Relaxed structures: InTc on amorphous HfO2

The learned potential PET-MAD made the oxide and the electrode by melting and quenching. DFT then relaxed the atoms toward forces of 0.1 eV/Å.

A periodic stack of oxide and electrode (Hf42In30O84Tc30), relaxed in r2SCAN:
186
Lattice="10.5 0 0 0 10.5 0 0 0 27.4465" pbc="T T T"
O 6.478 1.241 0.049
O 2.988 4.16 0.091
O 9.161 0.497 0.227
Hf 2.333 2.173 0.263
O 8.016 3.674 0.535
O 1.056 6.224 0.488
Hf 4.904 0.127 0.627
Hf 5.366 7.284 0.599
Hf 6.031 3.139 0.664
O 0.825 8.832 0.882
O 3.738 8.921 0.914
O 3.565 6.496 1.083
O 6.388 9.11 1.057
O 8.927 8.537 1.335
O 4.228 2.086 1.362
O 9.271 5.657 1.428
O 1.637 0.861 1.649
Hf 9.884 3.736 1.585
O 6.853 6.528 1.827
Hf 10.131 10.306 1.819
Hf 10.433 7.197 2.047
O 1.417 3.501 2.07
O 5.099 4.37 2.204
Hf 3.139 4.816 2.171
O 9.832 1.904 2.446
O 6.682 2.505 2.627
O 4.92 0.109 2.672
Hf 7.354 8.477 2.846
O 8.261 10.409 2.891
O 1.778 7.909 2.994
Hf 3.483 9.176 3.165
O 5.136 8.072 3.295
Hf 6.751 4.864 3.416
Hf 1.518 1.826 3.503
Hf 4.915 1.991 3.605
O 0.475 5.73 3.584
O 3.178 3.155 3.733
O 8.646 3.933 3.679
O 9.047 7.633 3.659
Hf 8.216 1.696 3.799
O 0.432 10.449 3.826
O 3.369 5.754 3.942
O 3.12 0.56 4.268
O 6.833 6.453 4.543
O 5.559 3.908 4.699
Hf 1.811 6.966 4.799
O 7.063 8.946 4.839
O 6.388 1.229 4.859
O 0.39 2.636 4.879
Hf 10.368 4.531 5.112
O 3.264 8.37 5.084
Hf 5.304 7.712 5.419
Hf 3.7 4.359 5.527
O 8.809 0.926 5.57
O 0.266 8.016 5.614
Hf 8.5 7.415 5.707
Hf 10.439 10.031 5.74
O 1.707 5.131 5.829
O 3.749 2.391 6.115
O 9.118 5.598 6.148
O 5.087 9.682 6.292
Hf 7.102 10.399 6.279
Hf 3.482 0.465 6.36
O 4.526 6.038 6.386
O 1.574 0.053 6.646
O 8.792 9.222 6.719
O 6.751 7.478 6.921
In 5.826 6.02 8.227
In 5.398 1.466 8.691
In 0.505 3.812 8.785
In 2.1 1.355 9.272
In 8.034 0.731 9.459
In 3.896 4.026 9.459
In 8.211 3.829 9.662
In 0.374 9.452 9.96
In 6.762 8.449 10.058
In 9.241 6.821 10.222
In 3.931 9.807 10.153
In 1.755 6.057 10.708
Tc 10.264 1.696 10.8
Tc 6.461 5.797 10.823
Tc 6.057 2.869 11.026
Tc 1.814 3.299 11.444
Tc 6.186 0.158 11.584
Tc 3.925 1.897 11.585
Tc 9.96 4.407 11.744
Tc 2.239 8.498 11.764
Tc 4.795 7.637 11.913
In 8.738 9.43 12.071
Tc 1.539 0.634 12.168
Tc 8.257 1.929 12.241
In 4.451 4.841 12.537
Tc 7.303 4.261 12.804
Tc 7.787 6.734 12.813
Tc 10.484 7.176 12.839
Tc 5.828 2.136 13.449
Tc 1.57 4.988 13.363
In 4.031 10.234 13.448
Tc 0.217 2.562 13.462
Tc 3.087 7.102 13.744
Tc 6.139 8.249 13.828
Tc 3.077 2.751 13.888
Tc 1.139 9.025 13.917
Tc 7.206 0.128 14.117
Tc 9.773 0.383 14.082
Tc 9.567 5.035 14.088
Tc 8.365 2.838 14.753
Tc 7.136 5.669 15.073
In 8.899 8.246 15.084
Tc 5.476 3.962 15.155
Tc 3.31 5.079 15.257
In 1.704 0.894 15.43
Tc 0.899 3.697 15.574
In 0.871 6.639 15.705
Tc 5.164 6.908 15.687
In 3.1 8.833 16.082
In 6.349 1.695 16.382
In 6.266 9.363 16.596
In 9.399 1.168 16.735
In 3.46 2.884 16.948
In 9.081 4.682 16.908
In 7.004 6.6 17.841
In 3.467 6.206 17.941
In 9.184 9.071 17.996
In 0.755 3.154 18.35
In 0.671 7.09 18.754
In 5.144 8.738 19.385
O 9.94 6.546 20.573
O 2.287 1.103 20.674
O 6.851 4.761 20.678
O 6.987 8.218 21.005
Hf 7.847 6.423 21.064
Hf 0.883 2.364 21.252
O 5.038 10.252 21.311
O 1.318 4.289 21.623
O 9.552 2.025 21.724
Hf 3.667 0.984 22.038
O 4.209 3.121 22.053
Hf 5.923 4.282 22.344
Hf 0.504 6.118 22.265
Hf 6.468 9.426 22.51
O 8.504 10.06 22.531
O 6.472 6.17 22.743
O 9.005 5.986 22.77
O 2.548 6.244 22.789
O 1.925 2.125 23.101
O 2.612 9.854 23.067
O 7.45 3.397 23.212
Hf 2.716 4.107 23.213
O 6.475 0.885 23.335
Hf 8.472 1.486 23.269
O 0.602 7.922 23.319
O 4.848 8.26 23.537
Hf 2.801 7.977 23.873
O 4.575 4.9 23.979
Hf 9.556 9.039 23.992
O 4.114 1.17 24.134
O 0.481 4.958 24.068
O 7.521 8.373 24.056
O 10.379 0.385 24.31
Hf 8.82 4.692 24.284
Hf 6.169 7.054 24.618
O 9.394 2.82 24.681
Hf 2.351 0.492 24.79
O 2.533 3.808 25.211
Hf 5.783 1.15 25.304
O 7.188 5.348 25.252
O 7.963 0.698 25.368
O 2.178 6.579 25.612
O 2.419 9.092 25.592
O 9.371 8.823 25.911
Hf 4.298 4.776 25.972
Hf 9.831 1.478 26.058
O 5.402 3.063 26.072
Hf 1.034 5.022 26.125
O 9.528 5.431 26.111
O 4.653 6.896 26.058
O 5.765 9.809 26.104
O 1.246 1.116 26.35
O 3.654 0.952 26.611
O 7.094 7.493 26.674
Hf 7.784 9.537 26.878
O 0.244 3.205 27.225
Hf 7.884 5.703 27.302
Hf 2.249 7.834 27.332
O 5.833 5.154 27.416

A periodic stack of oxide and electrode (Hf42In30O84Tc30), relaxed in r2SCAN:
186
Lattice="10.5 0 0 0 10.5 0 0 0 27.4091" pbc="T T T"
O 3.946 9.355 0.004
O 4.495 3.688 0.17
O 10.289 9.124 0.248
Hf 0.199 0.589 0.388
O 5.922 5.677 0.499
O 2.229 7.427 0.622
O 8.454 0.539 0.665
Hf 3.776 5.69 0.658
O 8.429 7.423 0.683
O 6.475 9.273 0.678
Hf 6.871 3.924 1.057
Hf 2.9 2.76 1.156
Hf 0.148 7.376 1.227
O 4.511 1.175 1.27
Hf 6.518 7.426 1.348
O 0.933 3.39 1.69
O 1.621 10.15 1.743
O 8.721 3.357 1.927
Hf 3.211 8.947 1.895
O 4.533 7.26 2.082
O 3.282 4.564 2.24
O 10.268 1.019 2.381
O 6.519 2.465 2.541
O 10.09 5.854 2.453
Hf 8.261 1.257 2.611
O 6.416 5.077 2.906
O 9.786 8.446 2.859
O 3.103 2.129 3.079
O 6.757 0.036 3.242
Hf 4.989 1.261 3.287
O 7.102 7.641 3.281
O 1.845 8.079 3.262
Hf 10.209 3.866 3.369
O 3.919 9.931 3.478
Hf 0.424 9.959 3.497
Hf 8.994 6.929 4.054
Hf 2.886 3.857 4.203
Hf 5.449 6.493 4.247
O 8.705 2.498 4.31
O 1.227 5.024 4.293
O 9.07 0.018 4.497
O 0.986 2.624 4.524
O 4.996 3.028 4.539
Hf 7.035 3.869 4.505
O 8.808 4.975 4.5
O 3.636 5.777 4.633
Hf 1.853 6.877 4.837
Hf 6.981 9.412 4.978
O 1.65 10.404 5.053
O 5.273 8.321 5.163
O 5.308 0.495 5.316
O 10.49 7.313 5.358
O 6.295 5.376 5.54
O 8.038 7.84 5.62
Hf 3.628 9.635 5.562
Hf 8.623 1.387 6.063
Hf 1.563 1.643 6.129
O 6.958 2.596 6.228
O 3.023 3.13 6.157
O 2.738 8.004 6.175
Hf 4.84 2.14 6.452
O 7.525 10.371 6.674
O 3.31 0.725 6.83
O 10.322 1.585 7.052
In 9.323 7.385 7.359
In 4.302 8.187 8.564
In 1.346 5.903 8.777
In 6.373 10.394 8.825
In 8.385 5.134 9.038
In 4.923 2.462 9.357
In 5.432 5.581 9.38
In 10.198 2.874 9.536
In 1.637 8.847 9.598
In 8.905 8.754 9.883
In 2.59 3.917 10.737
Tc 3.257 6.647 10.824
In 3.154 0.617 11.043
In 5.958 8.492 11.117
In 6.63 3.642 11.31
Tc 5.894 0.941 11.599
In 8.672 0.912 11.59
Tc 7.817 6.359 11.603
In 0.341 6.861 11.55
Tc 0.831 1.978 11.943
Tc 0.565 9.895 11.872
In 9.511 4.206 12.244
Tc 5.037 5.949 12.312
Tc 8.867 8.732 12.713
Tc 2.793 7.971 12.836
Tc 4.499 9.715 13.257
Tc 5.629 2.145 13.572
In 2.96 2.921 13.604
Tc 6.651 7.424 13.568
Tc 2.157 0.179 13.671
Tc 7.05 4.647 13.788
Tc 7.059 10.252 13.824
Tc 9.115 6.431 14.012
Tc 0.504 8.44 14.063
Tc 0.208 2.633 14.206
In 1.503 5.68 14.179
Tc 8.198 2.365 14.274
Tc 9.878 0.198 14.405
Tc 4.311 6.87 14.617
Tc 4.817 4.548 14.835
Tc 4.479 0.762 15.237
Tc 8.375 8.702 15.299
Tc 5.697 8.935 15.527
Tc 9.217 4.53 15.553
Tc 1.816 1.162 15.885
In 2.8 8.818 15.856
Tc 6.735 3.267 16.046
Tc 7.029 0.725 16.144
Tc 1.346 3.657 16.113
In 6.825 6.345 16.207
Tc 0.256 9.744 16.544
In 10.327 7.008 16.592
In 9.556 1.883 16.847
In 3.119 5.764 16.931
In 3.954 2.843 17
In 8.435 9.7 17.984
In 5.067 10.323 18.016
In 10.49 4.495 18.292
In 7.615 4.463 18.351
In 2.166 10.2 18.578
O 0.889 0.044 20.613
O 2.91 5.057 20.598
O 0.523 7.062 20.634
O 3.44 1.804 20.954
Hf 1.068 5.178 20.992
O 8.376 8.478 21.13
Hf 0.017 8.817 21.368
O 0.637 3.123 21.503
O 4.091 7.579 21.604
O 7.052 1.244 21.727
Hf 1.722 1.426 21.783
Hf 4.393 5.598 21.78
O 5.465 3.723 21.873
Hf 5.104 1.64 22.15
O 5.32 10.053 22.247
O 8.812 4.709 22.253
Hf 7.473 9.87 22.317
O 6.309 5.98 22.543
Hf 8.296 6.787 22.5
Hf 3.642 9.085 22.729
O 1.552 9.175 22.755
O 10.005 7.581 23.05
O 9.408 10.063 22.988
O 1.158 5.111 23.054
Hf 6.99 4.04 23.246
O 3.243 0.781 23.255
Hf 10.286 3.586 23.399
O 7.014 8.199 23.454
O 3.772 5.74 23.608
O 0.872 1.845 23.736
O 5.882 2.335 23.972
O 8.507 2.858 24.232
O 8.036 5.831 24.329
Hf 0.062 9.063 24.429
Hf 5.697 6.846 24.526
O 4.252 8.432 24.506
O 3.097 3.351 24.924
O 5.911 4.758 24.905
Hf 2.15 5.318 24.911
Hf 2.357 1.367 25.062
O 1.454 7.26 25.068
O 0.359 4.235 25.264
O 1.773 9.899 25.447
O 9.201 8.065 25.506
Hf 4.968 3.137 25.606
O 7.036 0.036 25.791
O 9.637 0.115 25.75
O 4.274 1.152 25.79
Hf 8.285 1.713 25.876
O 3.882 6.41 26.084
Hf 2.872 8.235 26.064
Hf 8.441 6.278 26.204
O 6.708 7.433 26.172
O 6.573 2.35 26.936
O 9.866 2.319 26.926
Hf 8.284 9.265 26.875
Hf 5.438 0.282 27.142
O 1.881 1.657 27.117
O 8.31 4.465 27.076
O 2.128 4.679 27.14
O 10.332 6.139 27.091
Hf 0.078 4.138 27.377

A periodic stack of oxide and electrode (Hf42In30O84Tc30), relaxed in r2SCAN:
186
Lattice="10.5 0 0 0 10.5 0 0 0 27.3464" pbc="T T T"
Hf 3.168 9.242 0.017
Hf 5.69 1.876 0.123
Hf 8.292 9.467 0.294
O 1.867 0.377 0.475
Hf 5.558 6.821 0.481
O 9.804 8.127 0.539
O 4.425 0.354 0.787
O 1.454 5.366 0.931
O 1.803 8.076 1.114
O 7.095 0.737 1.193
O 6.778 8.515 1.229
O 7.055 5.653 1.383
O 10.429 2.241 1.547
O 9.565 4.866 1.456
O 5.191 3.134 1.553
O 2.615 3.177 1.594
O 4.291 8.422 1.589
O 4.05 5.87 1.656
O 9.462 10.168 1.914
Hf 2.713 1.091 2.297
Hf 0.727 3.993 2.354
Hf 5.642 9.943 2.405
Hf 0.182 8.545 2.498
Hf 8.561 1.418 2.625
O 7.736 3.204 2.792
Hf 4.185 4.167 2.896
O 1.661 10.023 3.048
Hf 8.212 5.173 3.071
O 9.256 7.124 3.129
Hf 3.518 7.316 3.152
O 4.299 0.643 3.29
O 1.483 7.08 3.467
O 7.185 0.167 3.652
O 2.231 4.578 3.802
O 1.81 1.973 3.909
O 9.909 4.126 3.947
O 4.829 5.838 3.978
O 4.99 8.688 3.962
O 9.415 1.291 4.514
O 10.187 9.174 4.492
O 4.492 3.156 4.613
Hf 0.98 0.198 4.905
O 7.718 5.917 4.858
Hf 8.919 7.545 5.108
Hf 1.56 6.109 5.307
O 3.195 7.402 5.251
Hf 7.667 0.266 5.575
Hf 2.375 3.158 5.612
Hf 9.673 3.038 5.752
Hf 4.393 9.261 5.798
O 2.558 10.04 5.837
O 7.6 2.328 6.028
Hf 4.854 6.013 6.026
O 7.78 8.867 5.973
O 5.704 0.39 6.094
O 0.737 4.324 6.093
O 0.766 1.862 6.201
Hf 5.527 2.625 6.228
O 10.481 6.964 6.173
O 3.094 5.08 6.287
O 5.791 4.463 6.832
O 3.633 2.299 6.903
O 5.119 7.785 6.879
In 0.083 7.755 8.465
In 8.387 4.034 8.58
In 9.645 0.169 8.672
In 3.256 1.747 8.979
In 1.934 9.813 9.67
In 3.926 4.6 9.906
In 0.382 5.251 9.9
In 5.851 2.167 10.271
In 7.135 6.056 10.283
In 3.631 7.554 10.457
In 8.479 8.721 10.665
In 8.863 2.052 10.928
In 1.598 2.84 11.122
In 0.648 7.661 11.625
Tc 10.463 10.412 11.95
Tc 2.329 5.518 12.144
In 5.908 8.883 12.134
Tc 7.019 3.896 12.202
In 2.91 0.544 12.262
Tc 5.019 5.866 12.304
Tc 10.116 4.305 12.408
Tc 4.183 3.418 12.477
Tc 5.67 1.177 12.982
Tc 8.188 10.402 13.039
In 8.211 6.442 13.196
Tc 10.348 1.858 13.413
In 2.958 7.74 13.616
Tc 7.952 2.367 13.846
Tc 1.756 3.701 13.918
Tc 0.655 6.222 14.108
Tc 10.3 8.624 14.107
Tc 4.348 9.91 14.328
Tc 6.127 4.558 14.383
Tc 5.642 7.201 14.427
Tc 3.752 5.149 14.521
Tc 1.599 10.152 14.623
Tc 7.559 8.742 14.898
In 3.951 2.219 15.045
Tc 6.479 0.558 15.193
In 9.442 4.393 15.15
Tc 1.124 1.977 15.545
In 9.325 0.33 15.654
Tc 9.303 7.176 16.031
Tc 7.139 6.125 16.25
Tc 1.703 8.052 16.215
Tc 7.521 2.809 16.311
Tc 3.739 6.763 16.444
Tc 5.289 8.619 16.603
In 1.571 4.788 16.68
Tc 3.496 10.27 16.676
In 5.082 4.292 17.104
Tc 9.848 2.603 17.237
In 5.364 1.429 17.766
In 7.75 8.784 17.793
In 1.104 0.653 18.108
In 8.73 4.911 18.192
Tc 2.634 8.905 18.332
In 0.068 7.612 18.397
In 8.16 0.994 18.639
In 5.671 6.689 18.769
O 2.963 9.006 20.466
O 0.237 7.626 20.557
O 4.378 1.052 21.067
O 0.873 1.254 21.115
O 9.138 3.325 21.146
Hf 1.056 9.532 21.123
O 3.092 3.798 21.165
O 6.213 8.737 21.237
O 9.529 9.99 21.432
O 7.524 1.116 21.468
O 6.29 3.87 21.582
O 8.253 6.135 21.559
Hf 2.638 2.012 21.812
O 4.283 6.653 21.849
Hf 6.226 6.777 21.787
Hf 4.356 9.568 21.802
Hf 9.507 1.583 21.954
Hf 5.832 2.026 22.198
Hf 10.178 6.849 22.301
Hf 8.049 4.277 22.487
Hf 3.088 5.233 22.459
Hf 7.766 9.645 22.484
O 2.454 10.498 22.571
O 1.142 5.51 22.894
O 1.057 8.359 22.878
O 5.879 0.049 23.142
O 4.087 2.06 23.366
O 9.021 8.106 23.353
O 1.689 2.895 23.541
O 9.4 2.859 23.633
O 6.577 8.125 23.64
O 8.577 0.491 23.748
O 6.668 5.631 23.675
O 3.979 8.754 23.655
O 9.328 5.45 23.829
O 6.771 2.948 23.956
O 4.026 4.681 24.043
Hf 2.129 9.353 24.276
Hf 0.392 4.183 24.531
Hf 7.973 6.992 24.741
Hf 2.946 1.825 24.971
Hf 5.618 9.461 24.977
O 1.235 0.573 25.144
Hf 5.648 4.483 25.125
Hf 8.147 1.872 25.158
O 3.677 10.438 25.507
O 6.439 0.715 25.809
O 1.564 5.404 25.757
O 1.851 8.243 25.944
O 7.563 8.659 25.891
O 9.585 3.29 26.122
O 4.283 2.843 26.182
O 1.672 2.928 26.224
O 6.848 5.932 26.195
O 9.427 6.196 26.24
O 4.807 8.253 26.454
O 9.141 0.631 26.572
O 7.005 3.286 26.569
O 4.484 5.436 26.588
Hf 0.397 1.474 26.985
Hf 2.846 4.419 27.121
Hf 0.745 6.903 27.059
Hf 8.347 4.799 27.229
